Relaxed structures from a DFT study of an ordered monolayer of the aminosilane C16H37NSi (O-H* + R-SiMe2(NMe2) → O-SiMe2R* + HNMe2, R = dodecyl) on α-quartz SiO2(0001) with 9.7 geminal silanols per nm²

They can include metastable forms, forms that only their symmetry keeps from distorting, and reference structures, such as a clean host or a free molecule. Many lattices were held, and may come from another functional. Learned potentials proposed many of the starting structures, and made any amorphous part.

A slab (28 C, 72 H, 36 O and 17 Si atoms), relaxed in rev-vdW-DF2 with the first 24 atoms held:
153
Lattice="-8.2789 -1.5933 0 5.5193 -6.3731 0 0 0 48" pbc="T T F"
H -2.756 -7.263 1.009
O -2.461 -6.338 1
H 0.924 -4.077 1.009
O 1.218 -3.152 1
H -3.676 -2.483 1.009
O -3.381 -1.558 1
H -0.725 -6.367 1.192
H -5.324 -4.774 1.192
H -1.645 -1.588 1.192
O 0.182 -6.099 1.441
O -4.417 -4.506 1.441
O -0.738 -1.32 1.441
Si 1.347 -6.998 2.098
Si -3.253 -5.405 2.098
Si 0.427 -2.218 2.098
O 2.318 -5.86 2.697
O -2.282 -4.266 2.697
O -6.881 -2.673 2.697
O -3.629 -6.429 3.291
O 0.051 -3.242 3.291
O -4.549 -1.649 3.291
Si 3.385 -5.634 3.89
Si -1.215 -4.04 3.89
Si -5.814 -2.447 3.89
O -0.725 -5.471 4.493
O -5.268 -3.855 4.485
O -1.67 -0.69 4.511
O 2.713 -4.782 5.114
O -1.916 -3.239 5.115
O -6.546 -1.627 5.099
Si -1.065 -6.495 5.715
Si 2.694 -3.273 5.723
Si -1.996 -1.737 5.718
O 1.221 -2.958 6.331
O -3.494 -1.566 6.331
O -2.511 -6.209 6.394
O 0.034 -6.308 6.898
O -4.491 -4.631 6.914
O -0.91 -1.534 6.911
Si 1.338 -7.046 7.509
Si 0.455 -2.156 7.524
Si -3.217 -5.369 7.606
O 2.391 -5.912 7.983
O -6.918 -2.551 8.154
O -2.183 -4.314 8.307
O 0.177 -3.217 8.731
O -3.673 -6.355 8.811
O -4.575 -1.581 8.813
Si 3.381 -5.725 9.266
Si -1.009 -4.081 9.416
Si -5.821 -2.486 9.366
O -5.193 -3.921 9.77
O -1.397 -0.696 9.757
O -0.259 -5.431 9.98
H 2.596 -3.15 10.013
H -1.777 -1.514 10.144
H -0.694 -6.283 10.225
H 1.512 -5.174 10.369
O 2.48 -4.957 10.43
O -1.539 -3.203 10.701
O -6.454 -1.723 10.69
H -3.735 -5.112 10.961
H -4.134 -1.931 11.619
H -2.316 -5.904 11.666
C -3.11 -5.169 11.857
H 4.608 -5.993 12.193
Si -2.311 -3.527 12.169
H -0.805 -1.382 12.153
H -5.293 -4.058 12.275
H 1.301 -2.936 12.331
Si -6.823 -2.09 12.311
C -3.438 -2.08 12.455
H -2.874 -1.146 12.593
C -0.38 -0.484 12.604
H -3.72 -5.547 12.683
C -6.243 -3.824 12.769
H 0.237 -6.548 12.921
C -0.574 -7.116 13.398
H -0.37 -4.39 13.424
H -4.016 -2.249 13.375
H -1.374 -6.42 13.679
C -1.189 -3.695 13.674
H -0.562 -0.519 13.695
H -0.716 -2.741 13.947
H 3.32 -4.327 14.013
H 1.592 -4.593 14.135
C 2.166 -2.515 14.279
H -5.697 -1.174 14.333
H -2.701 -5.018 14.541
C 2.42 -3.999 14.564
H -5.283 -3.513 14.707
H 1.257 -2.195 14.828
C -1.98 -4.251 14.881
H -2.6 -3.449 15.324
H -0.203 -5.327 15.475
H 2.009 -6.423 15.704
H 3.754 -6.156 15.67
H -2.326 -6.666 15.996
C -1.095 -4.897 15.962
C 2.591 -4.368 16.035
C 2.828 -5.871 16.208
H -4.84 -5.396 16.47
H 1.692 -4.066 16.607
C -1.802 -6.019 16.728
H -0.719 -4.127 16.662
H -0.048 -7.267 16.878
H -3.261 -1.983 17.283
H -1.502 -1.789 17.269
H -2.59 -5.603 17.384
H -7.646 -2.262 17.419
C -0.853 -6.896 17.545
C 2.923 -6.333 17.66
C -2.423 -1.473 17.799
H -5.394 -3.083 18.139
H 2.01 -6.021 18.202
H 3.766 -5.816 18.157
C -7.071 -1.717 18.195
H -0.349 -6.289 18.322
H 0.818 -2.793 18.794
H -2.296 -7.726 18.929
H -3.111 -3.939 18.906
H -1.346 -3.817 18.901
C -6.118 -2.694 18.883
C -2.368 -1.94 19.252
C -2.256 -3.454 19.416
H 3.062 -3.699 19.455
C 1.439 -2.272 19.549
H -5.519 -2.154 19.643
H -3.276 -1.587 19.776
H -1.514 -1.453 19.761
H 1.001 -4.949 20.182
C 2.375 -3.278 20.216
H 0.732 -1.878 20.306
H -2.973 -5.901 20.526
H -1.21 -5.783 20.517
H 3.247 -5.853 20.848
C 1.636 -4.417 20.918
C -2.22 -3.907 20.876
C -2.117 -5.424 21.038
H -5.265 -4.344 20.95
H -3.128 -3.544 21.395
H -1.365 -3.424 21.388
H 1.121 -7.064 21.626
C 2.563 -5.422 21.601
H 0.94 -3.993 21.668
C 1.808 -6.544 22.316
H 3.204 -4.89 22.327
C -2.077 -5.869 22.499
H -2.008 -6.965 22.59
H -3.023 -0.924 22.732
H -2.983 -5.543 23.037
H -1.209 -5.434 23.02
H 1.201 -6.147 23.146

A slab (28 C, 72 H, 36 O and 17 Si atoms), relaxed in rev-vdW-DF2 with the first 24 atoms held:
153
Lattice="-8.2789 -1.5933 0 5.5193 -6.3731 0 0 0 48" pbc="T T F"
H -2.756 -7.263 1.009
O -2.461 -6.338 1
H 0.924 -4.077 1.009
O 1.218 -3.152 1
H -3.676 -2.483 1.009
O -3.381 -1.558 1
H -0.725 -6.367 1.192
H -5.324 -4.774 1.192
H -1.645 -1.588 1.192
O 0.182 -6.099 1.441
O -4.417 -4.506 1.441
O -0.738 -1.32 1.441
Si 1.347 -6.998 2.098
Si -3.253 -5.405 2.098
Si 0.427 -2.218 2.098
O 2.318 -5.86 2.697
O -2.282 -4.266 2.697
O -6.881 -2.673 2.697
O -3.629 -6.429 3.291
O 0.051 -3.242 3.291
O -4.549 -1.649 3.291
Si 3.385 -5.634 3.89
Si -1.215 -4.04 3.89
Si -5.814 -2.447 3.89
O -0.749 -5.471 4.507
O -5.299 -3.859 4.507
O -1.612 -0.685 4.474
O 2.71 -4.797 5.121
O -1.916 -3.227 5.107
O -6.544 -1.623 5.099
Si -1.079 -6.498 5.73
Si 2.678 -3.29 5.742
Si -1.965 -1.716 5.683
O -3.467 -1.463 6.239
O -2.518 -6.237 6.437
O 1.203 -3.02 6.376
O 0.031 -6.289 6.901
O -4.493 -4.651 6.918
O -0.904 -1.526 6.899
Si 1.364 -7.013 7.459
Si 0.448 -2.154 7.538
Si -3.236 -5.391 7.641
O 2.366 -5.865 8.019
O -6.88 -2.553 8.096
O -2.201 -4.33 8.33
O -4.469 -1.641 8.702
O 0.121 -3.156 8.795
O -3.717 -6.363 8.855
Si 3.373 -5.783 9.298
Si -5.757 -2.456 9.291
Si -1.069 -4.048 9.466
O -5.211 -3.943 9.697
O -1.389 -0.767 9.738
H 2.406 -3.065 9.757
O -0.373 -5.426 10.041
H -1.831 -1.569 10.098
H 0.612 -5.388 10.173
H -0.84 -7.083 10.521
O 2.411 -5.224 10.535
O -6.32 -1.694 10.623
O -1.736 -3.236 10.731
H -3.334 -5.281 11.318
H -3.089 -7.03 11.529
H 0.993 -3.24 11.759
H -5.869 -3.798 11.937
C -3.559 -6.139 11.972
Si 2.865 -4.696 12.098
C 1.933 -3.11 12.319
H -4.05 -2.04 12.298
H 0.217 -1.484 12.283
Si -1.737 -3.031 12.417
H -0.985 -5.42 12.611
H -1.243 -0.622 12.585
H -4.064 -3.709 12.902
C -3.512 -2.763 12.933
C -0.702 -1.526 12.882
H -3.1 -5.975 12.951
H 1.165 -6.078 13.25
C -1.048 -4.55 13.28
H 1.665 -2.95 13.372
C 2.203 -5.792 13.495
H 2.751 -6.736 13.555
H -0.047 -4.35 13.676
H -3.545 -2.394 13.974
H -1.687 -4.819 14.136
H -6.557 -2.539 14.153
H -2.083 -7.52 14.372
C -0.364 -1.469 14.388
H -4.601 -5.127 14.536
C -7.433 -2.182 14.725
H -0.155 -2.483 14.783
C 2.253 -5.126 14.895
H 4.407 -5.099 14.9
H 1.429 -4.399 15.02
H -1.245 -1.12 14.965
C 3.581 -4.425 15.185
H 2.079 -5.904 15.66
H -4.975 -1.892 15.893
H -0.338 -6.764 16.187
H -2.359 -5.415 16.18
C -7.087 -2.176 16.217
H -3.195 -3.859 16.259
C -5.776 -1.447 16.516
C -4.46 -5.583 16.629
H 1.269 -1.629 16.574
C -3.12 -4.849 16.753
H -7.915 -1.718 16.797
H -5.286 -4.937 16.986
H 3.824 -4.881 17.284
H -0.548 -4.49 17.533
H -3.252 -1.211 17.515
H 1.413 -6.095 17.934
H -1.338 -2.945 17.879
C -5.341 -1.494 17.983
C -2.604 -4.68 18.178
C -1.241 -3.989 18.24
C -4.004 -0.789 18.214
H -5.266 -2.551 18.307
H -0.602 -7.405 18.619
H -2.524 -5.68 18.648
H -3.336 -4.113 18.785
H 1.412 -3.732 18.95
H -1.409 -0.535 19.006
H 0.603 -2.227 19.403
H 3.253 -5.445 19.505
C -0.62 -3.997 19.636
C -3.446 -0.876 19.637
C 0.731 -3.286 19.702
C 3.407 -6.51 19.766
H -3.313 -1.938 19.92
H -0.497 -5.047 19.97
H 1.34 -6.829 20.354
H -4.872 -4.685 20.351
H -1.319 -3.53 20.358
H -7.724 -1.486 20.406
H -5.663 -3.18 20.832
H -3.037 -6.384 20.906
C 4.07 -6.591 21.141
C -5.529 -4.239 21.121
C 1.393 -3.351 21.079
C -2.871 -7.441 21.186
H 1.517 -4.411 21.376
H -1.292 -1.278 21.417
H 0.719 -2.902 21.835
H 3.388 -6.174 21.908
C -2.172 -7.504 22.543
H -1.216 -6.953 22.529
C -4.843 -4.317 22.484
H -3.86 -3.818 22.472
H -4.682 -5.364 22.788
H -7.477 -2.172 22.834
H -2.801 -7.06 23.332
H -5.453 -3.835 23.265

A slab (28 C, 72 H, 36 O and 17 Si atoms), relaxed in rev-vdW-DF2 with the first 24 atoms held:
153
Lattice="-8.2789 -1.5933 0 5.5193 -6.3731 0 0 0 48" pbc="T T F"
H -2.756 -7.263 1.009
O -2.461 -6.338 1
H 0.924 -4.077 1.009
O 1.218 -3.152 1
H -3.676 -2.483 1.009
O -3.381 -1.558 1
H -0.725 -6.367 1.192
H -5.324 -4.774 1.192
H -1.645 -1.588 1.192
O 0.182 -6.099 1.441
O -4.417 -4.506 1.441
O -0.738 -1.32 1.441
Si 1.347 -6.998 2.098
Si -3.253 -5.405 2.098
Si 0.427 -2.218 2.098
O 2.318 -5.86 2.697
O -2.282 -4.266 2.697
O -6.881 -2.673 2.697
O -3.629 -6.429 3.291
O 0.051 -3.242 3.291
O -4.549 -1.649 3.291
Si 3.385 -5.634 3.89
Si -1.215 -4.04 3.89
Si -5.814 -2.447 3.89
O -0.722 -5.457 4.511
O -5.311 -3.867 4.495
O -1.645 -0.696 4.481
O 2.728 -4.814 5.129
O -1.946 -3.232 5.096
O -6.517 -1.599 5.105
Si -1.029 -6.474 5.75
Si 2.67 -3.304 5.722
Si -1.989 -1.728 5.694
O 1.164 -3.112 6.307
O -3.465 -1.485 6.324
O -2.463 -6.179 6.463
O 0.095 -6.246 6.912
O -4.515 -4.639 6.903
O -0.896 -1.553 6.882
Si 1.4 -6.979 7.532
Si 0.45 -2.228 7.473
Si -3.213 -5.3 7.625
O -6.806 -2.636 7.917
O 2.485 -5.912 8.092
O -2.234 -4.167 8.28
O 0.148 -3.17 8.775
O -4.527 -1.554 8.795
O -3.656 -6.244 8.875
Si -5.819 -2.444 9.202
Si 3.49 -5.714 9.36
Si -1.09 -4.014 9.451
O -5.207 -3.863 9.726
H 2.445 -3.012 9.834
O -1.098 -0.621 9.784
O -0.483 -5.384 10.039
H -1.465 -1.48 10.125
H -0.903 -6.275 10.15
H -7.682 -1.801 10.227
O -6.705 -1.622 10.336
O 2.591 -5.219 10.627
O -1.643 -3.07 10.696
H -3.327 -5.199 11.324
H 0.96 -3.251 11.731
H -2.962 -6.823 11.949
H -5.951 -3.733 11.899
C -3.543 -5.91 12.138
Si 2.895 -4.603 12.163
H -3.911 -1.717 12.173
C 1.882 -3.053 12.299
H 0.238 -1.382 12.325
Si -1.73 -2.895 12.386
H -0.994 -5.288 12.641
H -4.148 -3.434 12.553
H -1.226 -0.491 12.6
C -3.527 -2.561 12.772
C -0.698 -1.402 12.9
H -3.188 -5.486 13.078
H 1.204 -5.956 13.348
C -1.052 -4.399 13.284
H 1.6 -2.869 13.343
C 2.237 -5.656 13.598
H 2.792 -6.593 13.697
H -0.045 -4.185 13.657
H -3.658 -2.305 13.838
H -1.673 -4.639 14.162
H -6.562 -2.432 14.176
H -2.084 -7.406 14.394
C -0.37 -1.351 14.408
H -4.625 -4.912 14.635
C -7.437 -2.068 14.747
H -0.168 -2.367 14.8
H -3.862 -6.473 14.95
C 2.265 -4.946 14.977
H -1.252 -0.998 14.981
H 1.43 -4.226 15.071
C 3.583 -4.227 15.265
H 2.088 -5.705 15.761
H -4.974 -1.793 15.913
H -0.327 -6.66 16.217
H -2.34 -5.251 16.241
C -7.09 -2.063 16.238
H -3.169 -3.693 16.355
C -5.773 -1.345 16.539
H 1.256 -1.517 16.597
C -4.436 -5.418 16.715
C -3.092 -4.691 16.833
H -7.914 -1.597 16.816
H -5.255 -4.778 17.099
H 3.856 -4.731 17.349
H -0.504 -4.359 17.591
H -3.248 -1.121 17.55
H -1.287 -2.814 17.947
H 1.416 -6.007 17.977
C -5.339 -1.406 18.006
C 1.517 -7.077 18.249
C -2.555 -4.545 18.253
C -1.19 -3.859 18.305
H -5.266 -2.465 18.321
H -0.602 -7.322 18.645
H -2.475 -5.55 18.711
H -3.276 -3.981 18.875
H 1.466 -3.589 18.984
H -1.413 -0.457 19.052
H 0.65 -2.09 19.442
H 3.252 -5.37 19.564
C -0.556 -3.867 19.695
C 0.791 -3.146 19.744
C -3.452 -0.801 19.673
C 3.402 -6.438 19.814
H -0.424 -4.916 20.028
H -3.321 -1.865 19.95
H 1.332 -6.758 20.39
H -4.815 -4.469 20.352
H -1.251 -3.403 20.422
H -2.211 -7.813 20.467
H -5.64 -2.989 20.849
H -3.029 -6.338 20.99
C -5.47 -4.044 21.135
C 1.474 -3.197 21.11
C 4.059 -6.538 21.19
C -2.875 -7.402 21.251
H 1.639 -4.253 21.399
H -1.311 -1.23 21.454
H 0.798 -2.774 21.879
H 3.378 -6.125 21.96
C -4.758 -4.102 22.485
H -3.79 -3.575 22.453
C -2.184 -7.501 22.61
H -1.209 -6.988 22.606
H -4.562 -5.144 22.787
H -7.527 -2.179 22.891
H -5.367 -3.635 23.276
H -2.799 -7.045 23.403

A slab (28 C, 76 H, 48 O and 22 Si atoms), relaxed in rev-vdW-DF2 with the first 32 atoms held:
174
Lattice="1.8398 -9.5597 0 8.2789 1.5933 0 0 0 48" pbc="T T F"
H 1.844 -8.857 1.009
O 2.138 -7.931 1
H 5.523 -5.67 1.009
O 5.818 -4.745 1
H 0.924 -4.077 1.009
O 1.219 -3.152 1
H 4.603 -0.89 1.009
O 4.898 0.035 1
H 3.874 -7.961 1.192
H 7.554 -4.774 1.192
H 2.955 -3.181 1.192
H 6.634 0.006 1.192
O 4.781 -7.693 1.441
O 8.461 -4.506 1.441
O 3.861 -2.913 1.441
O 7.541 0.274 1.441
Si 5.946 -8.591 2.098
Si 1.347 -6.998 2.098
Si 5.026 -3.811 2.098
Si 0.427 -2.218 2.098
O 6.917 -7.453 2.697
O 2.318 -5.86 2.697
O 5.997 -2.673 2.697
O 1.398 -1.08 2.697
O 9.25 -6.429 3.291
O 4.65 -4.835 3.291
O 8.33 -1.649 3.291
O 3.73 -0.056 3.291
Si 7.984 -7.227 3.89
Si 3.385 -5.634 3.89
Si 7.064 -2.447 3.89
Si 2.465 -0.854 3.89
O 3.885 -7.054 4.501
O 7.539 -3.874 4.511
O 2.953 -2.279 4.501
O 6.642 0.901 4.465
O 7.28 -6.425 5.112
O 2.67 -4.805 5.102
O 6.383 -1.604 5.121
O 1.79 -0.033 5.121
Si 3.57 -8.087 5.722
Si 7.214 -4.923 5.717
Si 2.644 -3.306 5.729
Si 6.345 -0.09 5.721
O 2.069 -7.888 6.315
O 5.723 -4.735 6.332
O 1.191 -3.041 6.416
O 4.9 0.195 6.414
O 4.658 -7.85 6.914
O 8.306 -4.728 6.909
O 3.766 -3.099 6.893
O 7.477 0.192 6.861
Si 1.366 -7.021 7.5
Si 5.062 -3.842 7.525
Si 0.492 -2.094 7.549
Si 5.997 -8.489 7.579
O 2.403 -5.871 7.988
O 6.173 -2.765 8.019
O 1.545 -0.999 8.128
O 6.961 -7.325 8.187
O 9.309 -6.356 8.799
O 4.655 -4.76 8.814
O 8.285 -1.355 8.845
O 3.788 0.125 8.852
Si 3.352 -5.618 9.291
Si 7.099 -2.365 9.3
Si 8.008 -7.13 9.434
Si 2.598 -0.854 9.373
O 3.403 -2.215 9.799
O 7.97 -3.584 9.947
O 3.939 -6.959 9.995
H 7.621 -4.505 10.095
H 2.953 -3.07 10.061
H 3.438 -7.781 10.178
H 6.299 0.182 10.18
O 6.692 1.089 10.161
H 1.489 -4.802 10.263
O 2.472 -4.662 10.327
H 5.146 -1.833 10.265
O 6.107 -1.599 10.376
O 7.368 -6.105 10.553
O 1.844 -0.209 10.671
H 4.712 -5.882 11.96
H 5.345 -4.217 11.956
Si 7.172 -5.877 12.223
H 9.405 -4.752 12.189
H 0.727 -2.798 12.228
H 7.772 0.082 12.221
H 3.548 -2.293 12.343
Si 1.809 -0.569 12.326
C 5.443 -5.208 12.431
H 4.269 -0.691 12.361
H 6.926 -8.317 12.732
H 8.142 -3.6 12.674
C 0.455 -1.817 12.656
C 8.48 -4.643 12.778
C 3.467 -1.3 12.823
H 2.406 -8.034 12.915
H 4.166 -7.778 12.885
C 3.375 -8.487 13.177
H 8.516 -7.689 13.156
C 7.436 -7.455 13.196
H 5.179 -5.103 13.496
H 8.6 -0.365 13.744
H 8.743 -4.809 13.836
H 5.215 -3 13.894
H 5.894 -1.387 13.953
H 3.411 -8.597 14.273
C 3.78 -1.469 14.322
C 5.183 -2.061 14.471
H 5.898 -7.493 14.73
C 6.984 -7.296 14.666
H 3.033 -2.134 14.799
H 3.715 -0.499 14.851
H 7.111 -6.251 15.015
H 7.718 -2.227 15.108
H 6.059 0.366 15.13
H 9.673 -7.33 15.163
H 7.089 -3.865 15.221
C 7.749 -8.218 15.624
C 7.134 -2.903 15.765
C 5.714 -2.344 15.876
C 9.108 -7.665 16.053
H 9.344 -4.421 16.104
H 1.554 -4.32 16.135
H 8.273 -0.013 16.178
H 5.056 -3.066 16.397
H 7.149 -8.418 16.53
H 5.714 -1.424 16.488
H 1.755 0.195 16.491
H 8.954 -6.762 16.676
C 1.081 -5.114 16.749
C 8.098 0.869 16.826
H 3.35 -6.651 16.873
H 3.803 -4.945 16.917
C 7.921 -3.105 17.058
C 1.161 -0.203 17.338
H 2.145 -2.128 17.366
C 3.389 -5.765 17.538
H 6.119 -5.709 17.496
H 5.615 -7.397 17.597
H 7.922 -2.17 17.649
H 7.434 -3.872 17.69
H 7.504 0.498 17.685
H 3.918 -0.386 17.753
H 2.829 -8.908 18.021
C 1.967 -5.396 17.96
C 1.974 -1.28 18.058
C 5.732 -6.475 18.195
H 1.53 -6.219 18.559
H 1.992 -4.511 18.624
H 4.256 -2.734 18.606
C 3.318 -0.789 18.592
C 4.351 -6.047 18.691
H 7.716 -7.054 18.918
H 1.374 -1.686 18.896
H 6.062 -1.005 18.951
H 3.932 -6.841 19.339
C 6.745 -6.712 19.313
H 4.442 -5.147 19.329
C 4.118 -1.883 19.301
H 3.152 0.057 19.286
H 6.401 -3.371 19.741
C 5.486 -1.42 19.801
H 6.924 -5.789 19.89
H 6.383 -7.477 20.019
H 8.273 -1.702 20.07
H 3.528 -2.276 20.151
C 6.297 -2.537 20.458
H 5.358 -0.585 20.517
C 7.683 -2.086 20.918
H 5.731 -2.943 21.317
H 8.252 -2.913 21.371
H 7.611 -1.279 21.666

A slab (28 C, 76 H, 48 O and 22 Si atoms), relaxed in rev-vdW-DF2 with the first 32 atoms held:
174
Lattice="-1.8398 9.5597 0 -9.1988 3.1866 0 0 0 48" pbc="T T F"
H -4.596 2.296 1.009
O -4.301 3.221 1
H -9.195 3.89 1.009
O -8.9 4.815 1
H -5.516 7.076 1.009
O -5.221 8.001 1
H -10.115 8.669 1.009
O -9.82 9.595 1
H -2.565 3.192 1.192
H -7.164 4.786 1.192
H -3.485 7.972 1.192
H -8.084 9.565 1.192
O -1.658 3.46 1.441
O -6.257 5.053 1.441
O -2.578 8.24 1.441
O -7.177 9.833 1.441
Si -0.493 2.562 2.098
Si -5.092 4.155 2.098
Si -1.413 7.341 2.098
Si -6.012 8.935 2.098
O -4.122 5.293 2.697
O -8.721 6.887 2.697
O -5.041 10.073 2.697
O -9.641 11.666 2.697
O -0.869 1.538 3.291
O -5.468 3.131 3.291
O -1.789 6.317 3.291
O -6.388 7.911 3.291
Si -2.135 0.739 3.89
Si -6.734 2.333 3.89
Si -3.054 5.519 3.89
Si -7.654 7.112 3.89
O -2.624 4.065 4.453
O -7.15 5.699 4.522
O -3.449 8.88 4.498
O -8.086 10.473 4.508
O -2.824 1.552 5.123
O -7.43 3.171 5.11
O -3.766 6.335 5.106
O -8.325 7.944 5.117
Si -2.88 3.067 5.711
Si -3.804 7.843 5.704
Si -8.387 9.443 5.735
Si -7.435 4.666 5.754
O -5.286 8.135 6.306
O -9.886 9.611 6.345
O -4.312 3.238 6.458
O -8.879 4.943 6.458
O -1.712 3.406 6.781
O -6.295 4.848 6.909
O -2.748 7.973 6.935
O -7.28 9.72 6.912
Si -9.615 5.959 7.504
Si -1.412 7.268 7.533
Si -5.914 9.056 7.495
Si -5.048 4.099 7.635
O -8.609 7.146 7.991
O -4.808 10.12 8.031
O -9.584 11.604 8.025
O -3.989 5.129 8.293
O -1.771 6.35 8.838
O -6.286 8.116 8.786
O -0.911 2.017 8.854
O -5.528 3.137 8.87
Si -7.591 7.226 9.268
Si -2.136 1.065 9.366
Si -6.902 2.391 9.375
Si -3.162 5.813 9.521
H -4.914 7.284 9.552
O -6.918 5.822 9.687
H -7.405 4.977 9.927
H -3.996 2.196 9.972
O -4.074 7.094 10.04
O -3.146 9.487 10.2
H -8.482 9.755 10.216
H -8.797 3.304 10.276
O -7.804 3.45 10.255
H -3.505 8.549 10.268
O -8.228 10.708 10.267
O -3.184 1.813 10.363
O -8.313 8.004 10.507
O -2.813 4.921 10.822
H -5.8 4.945 11.436
H -5.42 3.23 11.781
H -5.554 7.558 11.946
H -7.787 5.451 12.001
C -5.299 4.266 12.137
H -5.989 9.282 12.126
Si -8.018 7.857 12.187
H -9.465 5.873 12.285
Si -3.514 4.724 12.361
C -6.217 8.259 12.474
H -10.071 9.199 12.455
H -2.332 2.587 12.559
C -8.436 6.083 12.627
H -3.369 7.229 12.739
H -8.638 10.142 12.91
C -9.104 9.146 12.975
H -5.809 4.339 13.11
C -2.665 3.338 13.295
C -3.393 6.319 13.359
H -7.703 3.623 13.525
H -5.968 8.204 13.547
H -0.219 0.628 13.85
H -4.456 2.206 13.8
H -1.763 3.719 13.807
H -2.498 6.321 13.998
H -4.274 6.397 14.021
H -9.291 8.921 14.036
C -8.261 5.629 14.084
H -2.3 0.916 14.25
C -8.417 4.11 14.216
C -3.577 2.632 14.32
H -7.255 5.917 14.454
H -8.982 6.141 14.75
C -2.827 1.503 15.026
H -9.009 11.335 15.019
H -3.977 3.35 15.066
H -1.564 7.976 15.079
H -6.297 9.654 15.193
C -8.203 3.56 15.627
H -3.931 8.643 15.624
C -9.901 11.598 15.62
H -2.032 1.934 15.668
C -5.513 10.088 15.845
H -7.29 4.01 16.065
H -5.961 7.286 16.123
H -9.04 3.864 16.282
H -1.217 5.79 16.302
H -8.665 9.236 16.258
C -4.633 8.972 16.416
H -3.631 6.471 16.693
H -6.049 10.614 16.658
C -5.362 7.736 16.94
C -9.571 9.418 16.87
C -9.786 10.93 16.991
H -5.588 4.944 17.135
H -3.997 9.388 17.222
H -8.359 7.003 17.319
H -0.9 3.556 17.492
C -4.375 6.701 17.482
H -3.24 4.198 17.638
H -10.698 11.132 17.586
H -8.946 11.377 17.557
H -6.084 8.016 17.73
C -5.006 5.397 17.962
C -9.213 7.169 18.004
H -5.127 2.604 18.112
C -9.421 8.674 18.195
H -3.801 7.155 18.314
H -7.956 4.726 18.402
C -3.964 4.393 18.455
H -0.495 1.313 18.593
H -2.752 1.92 18.572
H -5.733 5.608 18.77
H -1.116 5.66 18.824
H -8.566 9.095 18.758
C -4.544 3.064 18.933
C -8.795 4.9 19.098
H -6.437 9.813 19.052
H -3.379 4.851 19.276
C -8.966 6.406 19.306
C -3.468 2.083 19.399
H -5.265 3.244 19.755
H -8.062 6.812 19.802
C -5.869 10.299 19.862
H -9.804 6.589 20.006
H -2.886 2.545 20.218
H -8.415 3.052 20.202
H -5.068 9.607 20.17
C -8.554 4.128 20.394
H -6.554 10.426 20.716
H -7.651 4.495 20.912
H -0.204 1.054 21.089
